Relaxed surfaces of Bi2Ta6O19 (P63/mcm)

Miller indices refer to the conventional cell with roughly a = 6.3 Å, c = 20.6 Å. A slab's termination, or an adsorbate's site, needn't be the most stable one. Unless it was free, the lattice is the bulk crystal's, which may come from another functional.

A (20-21) slab (16 Bi, 152 O and 48 Ta atoms), relaxed in r2SCAN with the first 86 atoms held:
216
Lattice="6.2741 0 0 3.137 41.0813 0 0 0 26.4852" pbc="T T F"
Ta 2.021 2.713 11.187
O 1.879 4.615 11.193
O 2.519 29.1 11.177
O 6.274 2.542 11.287
O 3.137 16.921 11.379
O 1.258 14.848 11.473
Ta 7.39 16.75 11.479
O 3.755 31.444 11.489
Ta 2.021 6.452 11.686
O 1.878 8.488 11.707
O 7.034 23.144 11.709
O 3.897 2.592 11.794
O 6.274 6.59 11.827
Bi 3.137 19.942 11.782
Ta 4.042 33.448 11.757
O 7.793 33.409 11.751
O 4.396 10.833 12.02
O 7.533 18.721 11.992
O 3.758 35.317 12.006
Bi 6.274 9.612 12.231
O 3.137 22.963 12.185
O 7.034 26.961 12.219
O 3.897 6.409 12.303
O 5.015 21.065 12.305
Ta 5.158 23.101 12.326
Ta 4.042 37.187 12.256
O 7.793 37.226 12.261
Ta 4.253 12.803 12.533
O 4.395 14.706 12.539
O 3.755 39.19 12.523
O 6.274 12.633 12.634
O 3.137 27.011 12.725
O 5.656 0.454 12.836
O 5.016 24.938 12.82
Ta 5.158 26.841 12.825
Ta 4.253 16.543 13.032
O 1.618 2.418 13.098
Ta 5.369 2.457 13.103
O 2.377 12.683 13.14
O 4.396 18.579 13.054
Bi 3.137 30.032 13.128
O 5.514 33.235 13.056
O 6.274 16.681 13.174
O 5.015 28.811 13.339
O 5.653 4.327 13.353
O 1.878 20.923 13.366
O 3.137 33.054 13.531
O 1.618 6.235 13.607
Ta 5.369 6.196 13.602
O 2.377 16.5 13.649
Bi 6.274 19.702 13.577
O 5.514 37.052 13.565
O 7.533 31.156 13.652
Ta 7.39 33.192 13.673
O 5.656 8.2 13.869
Ta 2.021 22.894 13.88
O 8.153 24.796 13.885
O 6.274 22.723 13.98
O 3.137 37.102 14.071
O 6.892 10.544 14.182
O 7.532 35.029 14.166
Ta 7.39 36.931 14.172
O 3.897 2.244 14.402
O 4.656 12.509 14.444
Ta 7.179 12.548 14.45
Ta 8.295 26.633 14.379
O 8.152 28.67 14.4
O 3.897 22.774 14.487
O 6.274 26.772 14.52
Bi 3.137 40.123 14.475
O 6.895 14.417 14.699
O 4.396 31.014 14.713
O 7.533 38.902 14.685
O 6.274 2.063 14.878
O 3.897 6.061 14.911
Ta 7.179 16.287 14.948
Bi 6.274 29.793 14.923
O 1.878 0.165 14.998
Ta 2.021 2.201 15.019
O 4.656 16.326 14.954
O 3.897 26.59 14.996
O 6.892 18.29 15.216
Ta 4.253 32.985 15.226
O 4.395 34.887 15.232
O 6.274 32.814 15.327
O 6.274 6.111 15.418
O 2.164 2.111 6.574
O 5.359 23.01 6.909
O 3.646 33.789 6.856
O 2.206 5.15 7.295
O 3.662 38.11 7.391
O 2.214 8.358 7.551
Bi 6.325 31.063 7.74
Ta 2.503 3.302 7.775
O 4.505 3.317 7.78
O 4.137 12.546 7.821
O 5.226 25.782 8.113
O 6.471 33.579 8.106
Ta 2.541 6.799 8.247
O 4.538 6.772 8.221
Ta 5.263 23.859 8.428
O 5.486 29.174 8.439
Ta 4.502 33.914 8.357
O 4.614 31.803 8.549
O 4.118 15.515 8.728
O 4.643 35.784 8.692
O 3.384 23.48 8.758
Ta 4.483 37.681 8.847
O 6.43 38.166 8.785
O 0.797 3.1 8.943
O 1.81 13.557 9.116
Ta 3.813 13.627 9.119
O 7.063 23.512 9.073
Ta 5.201 27.394 9.093
O 3.256 27.692 9.127
Bi 6.301 40.787 9.279
O 0.816 6.66 9.418
O 7.538 31.598 9.439
O 3.125 2.434 9.517
Ta 5.248 2.961 9.482
O 1.838 17.104 9.545
O 5.235 0.863 9.634
Ta 3.724 17.188 9.63
Bi 3.144 30.402 9.576
O 4.364 39.678 9.566
O 7.018 27.258 9.684
O 3.104 33.601 9.799
O 7.44 35.616 9.83
O 3.978 19.024 9.93
Ta 7.367 33.701 9.859
Ta 5.267 6.642 9.971
O 4.981 4.749 10.13
O 3.158 7.047 10.13
O 5.533 13.246 10.21
O 2.414 21.304 10.343
Ta 2.199 23.215 10.287
O 3.086 37.53 10.322
O 4.957 23.267 10.41
Ta 7.36 37.444 10.369
Bi 3.132 9.841 10.465
O 5.528 33.604 10.515
O 7.583 39.595 10.625
O 5.135 8.636 10.657
O 2.509 25.189 10.656
O 3.184 12.676 10.828
Ta 1.052 13.072 10.786
O 5.587 16.866 10.777
Ta 2.282 27.018 10.798
O 1.889 0.652 10.888
O 4.728 27.077 10.938
Bi 3.16 40.662 10.934
O 1.164 10.98 10.961
O 5.516 37.397 11.024
O 5.587 20.601 15.367
Ta 2.05 5.947 15.503
O 1.881 4.04 15.569
Bi 6.268 9.143 15.735
O 2.373 12.366 15.68
O 4.241 38.789 15.717
O 1.853 8.01 15.808
O 7.862 22.668 15.78
O 6.234 37.101 15.828
O 8.133 41.068 15.831
Ta 5.425 22.684 15.859
O 8.664 32.949 15.913
Ta 4.128 36.651 15.88
O 4.4 10.23 16.069
O 5.627 24.506 16.078
O 2.384 16.143 16.184
Bi 6.28 39.866 16.231
Ta 4.212 12.295 16.34
Ta 5.232 26.523 16.348
O 6.215 12.237 16.381
O 8.573 36.547 16.41
Ta 4.918 2.031 16.455
O 8.252 26.539 16.484
O 5.487 28.332 16.492
O 4.886 3.928 16.576
O 3 1.672 16.669
O 5.072 7.904 16.867
O 4.295 14.145 16.898
Ta 4.214 16.034 16.854
O 6.226 16.14 16.891
Ta 4.933 5.793 16.965
O 3.882 22.408 17.009
O 1.189 10.085 17.131
Bi 6.248 19.357 17.084
O 4.92 32.877 17.115
O 3 6.153 17.232
Ta 6.917 32.898 17.173
O 4.387 18.136 17.28
Bi 3.126 8.946 17.387
O 7.094 26.288 17.364
O 6.398 21.928 17.526
Ta 2.082 22.25 17.599
O 4.861 36.339 17.604
Ta 6.859 36.377 17.588
O 5.867 1.595 17.851
O 3.272 11.628 17.938
Ta 1.333 12.074 17.864
O 4.243 26.066 17.902
O 7.223 31.319 17.859
O 1.481 13.975 18.009
O 7.217 34.559 18.136
O 1.42 17.942 18.17
O 2.36 20.5 18.25
O 5.857 5.811 18.439
Ta 1.318 15.835 18.352
Ta 2.437 25.694 18.426
O 3.296 16.18 18.609
O 7.176 37.725 18.643
O 2.135 23.82 18.686
Bi 3.167 18.6 18.987
O 6.8 11.644 19.329
O 6.716 15.94 19.842
O 2.243 26.467 19.938

A (11-21) slab (16 Bi, 152 O and 48 Ta atoms), relaxed in r2SCAN with the first 86 atoms held:
216
Lattice="10.867 0 0 5.4335 20.6004 0 0 0 27.3018" pbc="T T F"
Ta 3.5 1.903 11.485
Ta 7.367 1.903 11.485
O 3.254 3.789 11.632
O 7.613 3.789 11.632
O 7.245 16.155 11.637
O 14.489 16.155 11.637
Ta 10.867 1.871 11.694
O 5.433 5.732 11.667
O 5.433 20.43 11.67
Ta 5.433 12.135 11.933
O 5.433 14.042 11.939
O 8.686 10.083 11.975
O 13.048 10.083 11.975
Ta 3.5 5.632 12.06
Ta 7.367 5.632 12.06
Ta 8.934 12.102 12.141
Ta 12.8 12.102 12.141
Bi 7.245 19.167 12.101
Bi 14.489 19.167 12.101
O 3.252 7.651 12.226
O 7.615 7.651 12.226
O 10.867 3.692 12.262
Ta 10.867 5.6 12.269
O 10.867 12.002 12.534
Ta 5.433 15.863 12.507
O 5.433 17.904 12.532
O 1.811 1.579 12.565
O 9.056 1.579 12.565
O 8.688 13.945 12.569
O 13.046 13.945 12.569
Ta 8.934 15.831 12.716
Ta 12.8 15.831 12.716
O 10.867 7.554 12.86
O 10.867 15.808 13.12
O 1.811 5.616 13.187
O 9.056 5.616 13.187
O 8.686 17.807 13.165
O 13.048 17.807 13.165
O 4.118 1.579 13.333
O 6.749 1.579 13.333
O 4.118 11.872 13.382
O 6.749 11.872 13.382
Bi 9.056 8.628 13.651
Bi 12.678 8.628 13.651
O 4.118 5.385 13.92
O 6.749 5.385 13.92
O 6.749 15.677 13.968
O 14.985 15.677 13.968
O 9.056 11.641 14.115
O 12.678 11.641 14.115
O 7.615 20.05 14.136
O 14.119 20.05 14.136
O 10.867 1.448 14.181
O 10.867 9.703 14.442
Ta 1.933 1.426 14.586
Ta 8.934 1.426 14.586
O 2.179 3.311 14.733
O 8.688 3.311 14.733
O 9.056 15.677 14.737
O 12.678 15.677 14.737
Ta 5.433 1.393 14.795
O 10.867 5.254 14.768
O 10.867 19.953 14.77
Ta 10.867 11.657 15.033
O 10.867 13.564 15.04
O 3.252 9.605 15.076
O 7.615 9.605 15.076
Ta 1.933 5.154 15.16
Ta 8.934 5.154 15.16
Ta 3.5 11.625 15.242
Ta 7.367 11.625 15.242
Bi 9.056 18.69 15.201
Bi 12.678 18.69 15.201
O 2.181 7.174 15.327
O 8.686 7.174 15.327
O 5.433 3.214 15.363
Ta 5.433 5.122 15.369
O 5.433 11.525 15.634
Ta 10.867 15.385 15.608
O 10.867 17.427 15.632
O 3.622 1.101 15.665
O 7.245 1.101 15.665
O 7.613 13.467 15.669
O 14.121 13.467 15.669
Ta 7.367 15.353 15.816
Ta 14.367 15.353 15.816
O 2.578 1.578 7.251
O 4.425 6.803 7.412
Bi 12.691 9.824 7.497
O 8.415 1.021 7.676
O 7.278 6.542 7.795
O 12.787 12.725 7.819
O 10.882 2.514 7.871
O 9.215 12.659 7.851
O 4.691 16.841 8.006
O 6.022 16.803 8
O 2.135 4.556 8.122
O 5.574 0.749 8.23
O 8.812 4.363 8.186
O 5.434 4.221 8.302
Ta 1.843 2.663 8.406
O 11.085 10.746 8.386
Ta 9.106 2.518 8.48
O 10.828 6.328 8.536
O 12.658 16.779 8.535
Ta 5.552 6.222 8.613
O 8.992 16.942 8.585
O 3.277 10.633 8.75
O 5.355 12.614 8.705
Bi 12.727 19.865 8.745
O 12.936 8.114 8.755
Ta 11.059 12.639 8.754
O 10.865 14.65 8.803
Bi 8.979 19.339 8.924
Ta 5.436 2.458 8.965
Ta 1.807 6.209 9.024
Ta 8.837 6.193 8.964
O 7.49 10.633 8.976
Ta 3.548 12.647 9.03
Ta 7.805 12.503 9.074
O 7.499 14.476 9.221
O 14.221 14.525 9.332
Ta 10.86 16.429 9.404
O 3.596 2.432 9.517
O 7.249 2.511 9.514
O 8.861 8.098 9.454
O 10.864 18.559 9.466
Ta 7.263 16.291 9.642
O 5.676 8.051 9.665
Ta 14.238 16.422 9.666
O 3.67 6.17 9.947
O 14.272 18.377 10.04
O 7.277 5.892 10.106
O 7.457 18.314 10.097
O 1.283 2.027 10.221
O 9.494 12.395 10.231
O 9.537 2.055 10.266
O 12.173 12.489 10.328
O 5.411 16.237 10.253
Bi 7.364 9.105 10.43
Bi 3.774 8.993 10.465
O 7.528 0.088 10.741
O 9.634 5.755 10.809
O 12.257 5.842 10.83
O 3.692 12.158 10.923
O 9.6 16.142 10.915
O 12.23 16.218 10.871
O 8.745 20.596 10.881
O 5.428 2.002 10.997
O 7.231 12.295 10.994
O 5.569 10.215 11.25
O 5.298 7.042 16.052
O 3.636 4.961 16.307
O 5.439 15.255 16.305
O 9.504 1.038 16.431
O 1.267 1.115 16.387
O 7.175 5.098 16.379
O 7.556 17.261 16.421
O 9.477 11.414 16.472
O 12.1 11.501 16.493
O 14.206 17.168 16.561
Bi 7.093 8.264 16.837
Bi 3.503 8.152 16.872
O 5.456 1.02 17.049
O 9.561 4.768 16.973
O 12.197 15.202 17.036
O 1.373 4.861 17.071
O 9.584 15.229 17.08
O 3.59 11.365 17.196
O 8.843 19.542 17.205
O 12.895 19.48 17.261
O 7.197 11.086 17.355
Ta 7.496 0.834 17.636
O 5.191 9.206 17.636
Ta 3.604 0.966 17.659
O 12.873 9.158 17.848
O 14.485 14.746 17.788
O 7.271 14.824 17.785
O 5.437 19.298 17.836
Ta 10.874 0.828 17.897
O 7.513 2.731 17.97
O 3.368 2.78 18.081
Ta 3.062 4.754 18.228
Ta 7.319 4.609 18.272
O 3.377 6.623 18.326
Ta 9.06 11.048 18.278
Ta 12.897 11.063 18.338
Ta 5.431 14.798 18.337
Bi 7.322 18.518 18.378
O 10.869 2.606 18.498
Ta 10.675 4.617 18.548
O 8.798 9.143 18.547
O 5.512 4.643 18.597
O 7.59 6.624 18.552
Bi 14.44 17.992 18.557
O 1.875 0.315 18.717
Ta 5.315 11.034 18.689
O 9.076 0.477 18.766
O 10.906 10.928 18.766
Ta 12.628 14.739 18.821
O 10.649 6.51 18.916
Ta 9.024 14.593 18.896
O 5.433 13.035 19
O 12.922 12.894 19.116
O 5.293 16.507 19.071
O 8.732 12.701 19.179
O 6.176 0.416 19.296
O 4.845 0.454 19.302
O 10.852 14.742 19.43
O 8.947 4.531 19.483
O 1.652 4.598 19.451
O 3.589 10.715 19.507
O 13.319 16.236 19.626
Bi 9.043 7.433 19.805
O 6.442 10.454 19.89
O 8.289 15.679 20.051

A (10-12) slab (12 Bi, 114 O and 36 Ta atoms), relaxed in r2SCAN with the first 98 atoms held:
162
Lattice="6.2741 0 0 0 23.0788 0 0 0 32.0155" pbc="T T F"
O 3.137 10.817 11.851
O 0 22.356 11.851
Bi 0 7.275 12.013
Ta 1.116 10.897 12.032
Bi 3.137 18.815 12.013
Ta 2.021 22.436 12.032
O 1.618 3.631 12.121
Ta 5.369 3.596 12.102
Ta 4.042 15.135 12.102
O 1.519 15.17 12.121
O 4.396 8.493 12.243
O 5.015 20.032 12.243
O 1.879 0.906 13.137
O 5.656 5.379 13.054
O 1.258 12.445 13.137
O 3.755 16.919 13.054
O 3.897 3.011 13.282
O 5.514 14.55 13.282
O 0 9.964 13.448
Ta 4.253 10.159 13.414
O 3.137 21.504 13.448
Ta 5.158 21.698 13.414
Ta 2.021 2.686 13.808
O 0 2.881 13.774
Ta 1.116 14.225 13.808
O 3.137 14.42 13.774
O 2.377 9.834 13.94
O 0.76 21.373 13.94
O 5.016 0.4 14.085
O 4.395 11.939 14.085
O 0.618 7.466 14.168
O 2.519 19.005 14.168
O 1.878 4.352 14.979
O 1.259 15.891 14.979
Ta 0.905 9.249 15.12
O 4.656 9.214 15.101
Ta 2.232 20.788 15.12
O 4.755 20.754 15.101
Ta 5.158 1.948 15.191
Bi 0 5.57 15.209
Ta 4.253 13.487 15.191
Bi 3.137 17.109 15.209
O 3.137 2.028 15.372
O 0 13.567 15.372
O 0.76 1.692 15.754
O 2.377 13.231 15.754
O 5.015 3.848 15.923
O 4.396 15.387 15.923
O 0.621 10.913 16.008
O 2.516 22.452 16.008
O 4.396 6.439 16.092
O 5.015 17.978 16.092
O 2.377 8.595 16.262
O 0.76 20.134 16.262
O 0 8.259 16.644
O 3.137 19.798 16.644
Bi 3.137 4.717 16.807
Ta 4.253 8.339 16.825
Bi 0 16.256 16.807
Ta 5.158 19.878 16.825
Ta 2.232 1.038 16.896
O 4.755 1.072 16.914
Ta 0.905 12.577 16.896
O 4.656 12.611 16.914
O 1.259 5.934 17.037
O 1.878 17.474 17.037
O 2.519 2.821 17.848
O 0.618 14.36 17.848
O 4.395 9.887 17.93
O 5.016 21.426 17.93
O 0.76 0.453 18.075
O 2.377 11.992 18.075
O 3.137 7.406 18.242
Ta 1.116 7.601 18.208
O 0 18.945 18.242
Ta 2.021 19.14 18.208
Ta 5.158 0.127 18.601
O 3.137 0.322 18.567
Ta 4.253 11.667 18.601
O 0 11.862 18.567
O 5.514 7.276 18.734
O 3.897 18.815 18.734
O 1.258 9.381 18.879
O 1.879 20.92 18.879
O 3.755 4.907 18.961
O 5.656 16.447 18.961
O 5.015 1.794 19.772
O 4.396 13.333 19.772
O 1.519 6.656 19.895
Ta 4.042 6.69 19.913
O 1.618 18.195 19.895
Ta 5.369 18.23 19.913
Bi 3.137 3.011 20.002
Ta 1.116 10.929 19.984
Bi 0 14.551 20.002
Ta 2.021 22.468 19.984
O 3.137 11.009 20.165
O 0 22.548 20.165
O 2.149 0.992 7.046
O 0.988 12.531 7.046
Ta 2.025 1.47 8.733
Ta 1.112 13.01 8.733
O 0.105 1.303 8.871
O 3.032 12.842 8.871
O 2.105 3.401 8.978
O 1.032 14.94 8.978
O 3.839 1.001 9.274
O 5.572 12.54 9.274
O 3.68 10.209 9.354
O 5.731 21.748 9.354
Ta 5.327 0.328 10.209
Ta 4.084 11.867 10.209
O 1.742 0.21 10.326
O 1.395 11.749 10.326
Bi 3.184 8.417 10.387
Bi 6.227 19.956 10.387
Ta 2.014 4.522 10.503
Ta 1.123 16.061 10.503
O 0.026 4.626 10.629
O 1.948 6.422 10.612
O 3.111 16.165 10.629
O 1.189 17.961 10.612
O 3.829 4.312 11.065
O 5.582 15.852 11.065
O 5.658 1.915 11.335
O 1.373 8.991 11.315
O 3.753 13.454 11.335
O 1.764 20.531 11.315
O 5.503 11.095 11.512
O 3.909 22.634 11.512
O 5.503 10.731 20.504
O 3.909 22.27 20.504
O 1.764 1.295 20.701
O 3.753 8.372 20.681
O 1.373 12.835 20.701
O 5.658 19.911 20.681
O 5.582 5.974 20.951
O 3.829 17.513 20.951
O 1.189 3.865 21.404
O 3.111 5.661 21.387
O 1.948 15.404 21.404
O 0.026 17.2 21.387
Ta 1.123 5.765 21.512
Ta 2.014 17.304 21.512
Bi 6.227 1.869 21.628
Bi 3.184 13.409 21.628
O 1.395 10.077 21.69
O 1.742 21.616 21.69
Ta 4.084 9.958 21.807
Ta 5.327 21.498 21.807
O 5.731 0.078 22.661
O 5.572 9.286 22.742
O 3.68 11.617 22.661
O 3.839 20.825 22.742
O 1.032 6.886 23.038
O 2.105 18.425 23.038
O 3.032 8.984 23.145
O 0.105 20.523 23.145
Ta 1.112 8.816 23.282
Ta 2.025 20.356 23.282
O 0.988 9.295 24.969
O 2.149 20.834 24.969

A (10-12) slab (20 Bi, 190 O and 60 Ta atoms), relaxed in r2SCAN with the first 98 atoms held:
270
Lattice="6.2741 0 0 0 23.0788 0 0 0 41.6024" pbc="T T F"
O 0 8.259 16.644
O 3.137 19.798 16.644
Bi 3.137 4.717 16.807
Ta 4.253 8.339 16.825
Bi 0 16.256 16.807
Ta 5.158 19.878 16.825
Ta 2.232 1.038 16.896
O 4.755 1.072 16.914
Ta 0.905 12.577 16.896
O 4.656 12.611 16.914
O 1.259 5.934 17.037
O 1.878 17.474 17.037
O 2.519 2.821 17.848
O 0.618 14.36 17.848
O 4.395 9.887 17.93
O 5.016 21.426 17.93
O 0.76 0.453 18.075
O 2.377 11.992 18.075
O 3.137 7.406 18.242
Ta 1.116 7.601 18.208
O 0 18.945 18.242
Ta 2.021 19.14 18.208
Ta 5.158 0.127 18.601
O 3.137 0.322 18.567
Ta 4.253 11.667 18.601
O 0 11.862 18.567
O 5.514 7.276 18.734
O 3.897 18.815 18.734
O 1.258 9.381 18.879
O 1.879 20.92 18.879
O 3.755 4.907 18.961
O 5.656 16.447 18.961
O 5.015 1.794 19.772
O 4.396 13.333 19.772
O 1.519 6.656 19.895
Ta 4.042 6.69 19.913
O 1.618 18.195 19.895
Ta 5.369 18.23 19.913
Bi 3.137 3.011 20.002
Ta 1.116 10.929 19.984
Bi 0 14.551 20.002
Ta 2.021 22.468 19.984
O 3.137 11.009 20.165
O 0 22.548 20.165
O 5.514 10.673 20.547
O 3.897 22.212 20.547
O 1.878 1.289 20.717
O 1.259 12.829 20.717
O 3.758 8.354 20.801
O 5.653 19.894 20.801
O 1.259 3.88 20.886
O 1.878 15.42 20.886
O 5.514 6.036 21.055
O 3.897 17.576 21.055
O 3.137 5.7 21.437
O 0 17.239 21.437
Bi 0 2.158 21.6
Ta 1.116 5.78 21.618
Bi 3.137 13.698 21.6
Ta 2.021 17.32 21.618
Ta 4.042 10.019 21.689
O 1.519 10.053 21.708
O 1.618 21.592 21.708
Ta 5.369 21.558 21.689
O 4.396 3.376 21.83
O 5.015 14.915 21.83
O 5.656 0.262 22.641
O 3.755 11.802 22.641
O 1.258 7.328 22.724
O 1.879 18.868 22.724
O 5.514 9.433 22.869
O 3.897 20.973 22.869
O 0 4.847 23.035
Ta 4.253 5.042 23.001
O 3.137 16.387 23.035
Ta 5.158 16.582 23.001
Ta 1.116 9.108 23.395
O 3.137 9.303 23.361
Ta 2.021 20.648 23.395
O 0 20.843 23.361
O 2.377 4.717 23.527
O 0.76 16.256 23.527
O 4.395 6.822 23.672
O 5.016 18.362 23.672
O 0.618 2.349 23.755
O 2.519 13.888 23.755
O 1.259 10.775 24.566
O 1.878 22.314 24.566
Ta 0.905 4.132 24.707
O 4.656 4.098 24.688
O 4.755 15.637 24.688
Ta 2.232 15.671 24.707
Bi 0 0.453 24.796
Ta 4.253 8.37 24.777
Bi 3.137 11.992 24.796
Ta 5.158 19.91 24.777
O 0 8.45 24.958
O 3.137 19.99 24.958
O 2.054 1.308 7.06
O 1.083 12.848 7.06
Ta 2.051 1.555 8.789
Ta 1.086 13.094 8.789
O 3.817 0.811 9.143
O 0.186 1.255 9.079
O 5.594 12.35 9.143
O 2.951 12.794 9.079
O 2.181 3.46 9.171
O 0.956 14.999 9.171
O 3.709 10.138 9.517
O 5.702 21.678 9.517
Ta 5.254 0.27 10.23
Ta 4.157 11.81 10.23
Bi 3.134 8.252 10.308
Bi 0.003 19.791 10.308
O 1.915 0.265 10.44
O 1.222 11.804 10.44
Ta 1.952 4.429 10.783
O 0.017 4.67 10.848
Ta 1.185 15.968 10.783
O 3.12 16.209 10.848
O 1.912 6.346 11.176
O 1.397 9.012 11.232
O 1.225 17.885 11.176
O 1.74 20.551 11.232
O 5.268 2.004 11.274
O 3.78 4.534 11.331
O 4.143 13.544 11.274
O 5.631 16.073 11.331
O 5.451 11.044 11.662
O 3.96 22.584 11.662
O 3.093 11.107 11.912
O 0.044 22.647 11.912
O 1.715 3.164 12.109
Ta 5.232 3.618 12.127
O 4.181 8.542 12.114
Ta 1.122 10.8 12.09
O 1.422 14.703 12.109
Ta 4.179 15.157 12.127
O 5.23 20.081 12.114
Ta 2.015 22.34 12.09
Bi 0.105 7.147 12.156
Bi 3.032 18.687 12.156
O 5.66 5.332 13.319
Ta 4.249 10.128 13.297
O 3.751 16.872 13.319
Ta 5.162 21.667 13.297
O 2.038 0.741 13.359
O 6.257 9.665 13.384
O 1.099 12.28 13.359
O 3.154 21.205 13.384
O 3.889 2.967 13.537
O 5.522 14.506 13.537
O 6.264 2.817 13.75
O 3.147 14.356 13.75
Ta 1.958 2.498 13.948
O 2.345 9.824 13.887
Ta 1.179 14.037 13.948
O 0.792 21.363 13.887
O 4.958 0.324 14.191
O 4.453 11.863 14.191
O 0.744 7.321 14.274
O 2.393 18.86 14.274
O 1.804 4.374 14.966
O 1.333 15.913 14.966
Ta 5.103 1.938 15.115
Ta 0.897 9.234 15.121
O 4.639 9.19 15.089
Ta 4.309 13.478 15.115
O 4.773 20.73 15.089
Ta 2.24 20.774 15.121
Bi 0.021 5.51 15.288
Bi 3.116 17.05 15.288
O 3.139 2.129 15.522
O 6.272 13.668 15.522
O 0.795 1.691 15.692
O 2.342 13.231 15.692
O 5.153 3.862 16.031
O 0.632 10.914 15.973
O 4.258 15.402 16.031
O 2.506 22.453 15.973
O 4.489 6.435 16.088
O 4.922 17.975 16.088
O 2.372 8.575 16.27
O 0.765 20.114 16.27
O 2.372 8.134 25.332
O 0.765 19.674 25.332
O 4.489 10.274 25.515
O 4.922 21.813 25.515
O 4.258 1.307 25.572
O 0.632 5.795 25.629
O 5.153 12.847 25.572
O 2.506 17.334 25.629
O 2.342 3.478 25.91
O 0.795 15.018 25.91
O 6.272 3.041 26.08
O 3.139 14.58 26.08
Bi 0.021 11.199 26.314
Bi 3.116 22.738 26.314
Ta 4.309 3.231 26.488
Ta 0.897 7.475 26.481
O 4.639 7.519 26.514
Ta 5.103 14.771 26.488
Ta 2.24 19.014 26.481
O 4.773 19.058 26.514
O 1.333 0.796 26.636
O 1.804 12.335 26.636
O 0.744 9.388 27.328
O 2.393 20.927 27.328
O 4.453 4.846 27.411
O 4.958 16.385 27.411
Ta 1.179 2.672 27.654
O 2.345 6.885 27.715
Ta 1.958 14.211 27.654
O 0.792 18.424 27.715
O 3.147 2.353 27.852
O 6.264 13.892 27.852
O 5.522 2.203 28.065
O 3.889 13.742 28.065
O 1.099 4.429 28.244
O 6.257 7.044 28.218
O 2.038 15.968 28.244
O 3.154 18.583 28.218
Ta 4.249 6.581 28.305
O 5.66 11.377 28.283
Ta 5.162 18.121 28.305
O 3.751 22.916 28.283
Bi 0.105 9.562 29.446
Bi 3.032 21.101 29.446
Ta 4.179 1.552 29.476
O 1.422 2.006 29.494
Ta 1.122 5.909 29.513
O 4.181 8.167 29.489
Ta 5.232 13.091 29.476
O 1.715 13.545 29.494
Ta 2.015 17.448 29.513
O 5.23 19.707 29.489
O 3.093 5.602 29.691
O 0.044 17.141 29.691
O 5.451 5.665 29.941
O 3.96 17.204 29.941
O 5.631 0.636 30.271
O 4.143 3.165 30.329
O 3.78 12.175 30.271
O 5.268 14.705 30.329
O 1.397 7.697 30.37
O 1.912 10.363 30.426
O 1.74 19.237 30.37
O 1.225 21.903 30.426
O 3.12 0.5 30.754
Ta 1.185 0.741 30.819
O 0.017 12.039 30.754
Ta 1.952 12.28 30.819
O 1.222 4.905 31.162
O 1.915 16.444 31.162
Bi 3.134 8.457 31.294
Bi 0.003 19.997 31.294
Ta 4.157 4.899 31.372
Ta 5.254 16.439 31.372
O 3.709 6.571 32.086
O 5.702 18.11 32.086
O 0.956 1.71 32.432
O 2.181 13.249 32.432
O 2.951 3.915 32.524
O 5.594 4.359 32.459
O 0.186 15.454 32.524
O 3.817 15.898 32.459
Ta 1.086 3.615 32.813
Ta 2.051 15.154 32.813
O 1.083 3.861 34.543
O 2.054 15.401 34.543

A (10-11) slab (8 Bi, 76 O and 24 Ta atoms), relaxed in r2SCAN with the first 46 atoms held:
108
Lattice="6.2741 0 0 3.137 21.0727 0 0 0 26.8973" pbc="T T F"
O 6.274 11.847 11.431
Ta 4.253 12.029 11.353
Bi 3.137 19.205 11.52
Ta 5.369 5.339 11.569
O 1.618 5.377 11.579
O 4.395 13.915 11.602
O 7.533 17.967 11.573
O 3.897 1.317 11.857
O 2.377 11.832 11.94
O 5.656 7.292 12.09
O 5.015 20.252 12.182
O 6.274 1.077 12.306
Ta 4.253 15.674 12.326
Ta 2.021 1.196 12.464
O 6.274 15.793 12.484
O 4.396 17.691 12.607
O 6.892 9.577 12.7
O 3.897 5.038 12.85
O 2.377 15.552 12.932
O 1.879 2.955 13.188
O 4.656 11.493 13.211
Ta 7.179 11.53 13.221
O 8.152 19.976 13.217
Bi 6.274 18.738 13.27
Ta 2.021 4.841 13.437
O 6.274 5.023 13.359
O 6.895 13.353 13.707
Ta 5.158 0.792 13.978
O 3.137 0.61 14.056
Bi 6.274 7.968 14.145
O 5.016 2.678 14.227
O 1.878 6.73 14.198
O 4.656 15.213 14.204
Ta 7.179 15.175 14.194
O 2.377 11.153 14.482
O 0.76 0.595 14.564
O 6.892 17.128 14.715
O 4.396 9.015 14.807
O 6.274 10.913 14.931
Ta 5.158 4.437 14.951
O 3.137 4.556 15.109
Ta 4.253 11.032 15.089
O 5.015 6.454 15.232
O 5.656 19.413 15.325
O 2.377 14.874 15.475
O 0.76 4.315 15.557
O 4.097 12.407 6.616
O 1.107 1.456 7.816
O 4.092 15.288 7.83
Ta 3.835 13.367 8.03
O 8.127 13.353 8.067
O 6.349 2.243 8.564
O 2.096 4.455 8.728
Bi 3.074 9.808 8.831
O 7.985 16.66 8.945
Ta 2.09 2.567 9.013
O 5.577 12.875 9.018
Ta 3.637 16.702 9.083
O 3.83 1.976 9.273
O 7.494 10.606 9.359
O 3.919 18.48 9.392
O 2.254 7.917 9.474
O 3.251 12.179 9.601
Ta 7.323 12.611 9.627
Ta 2.047 6.024 9.855
O 6.399 6.29 9.913
O 5.433 16.254 10.107
O 8.818 20.884 10.159
O 3.87 5.854 10.425
Ta 5.362 1.601 10.535
O 1.508 1.898 10.646
O 4.329 10.045 10.579
O 7.52 14.246 10.598
Bi 6.252 8.862 10.703
Ta 7.225 16.12 10.683
O 3.075 16.176 10.804
O 5.613 3.57 10.929
O 7.489 8.698 15.691
O 4.746 0.265 15.813
O 4.403 12.82 15.832
Ta 2.286 0.314 15.964
Bi 3.058 7.408 15.973
Ta 4.232 14.686 16.071
O 6.241 14.865 16.135
O 2.614 2.095 16.343
Ta 7.64 10.664 16.494
O 3.282 10.377 16.679
Bi 6.281 17.903 16.742
O 4.704 4.048 16.81
O 4.386 16.742 16.772
O 7.635 12.532 16.879
Ta 2.295 4.005 16.967
O 3.891 21.058 17.052
O 2.438 5.845 17.349
Ta 7.637 14.325 17.521
O 6.404 20.479 17.529
Ta 8.346 20.819 17.614
O 7.762 16.424 17.664
O 3.337 14.557 17.82
O 0.692 3.466 17.935
O 6.737 10.09 17.881
O 8.674 19.001 18.105
Bi 3.209 17.047 18.544
Ta 5.137 3.178 18.559
O 3.187 3.407 18.629
O 5.178 1.229 18.766
O 6.779 14.23 19.032
O 5.378 4.086 20.06
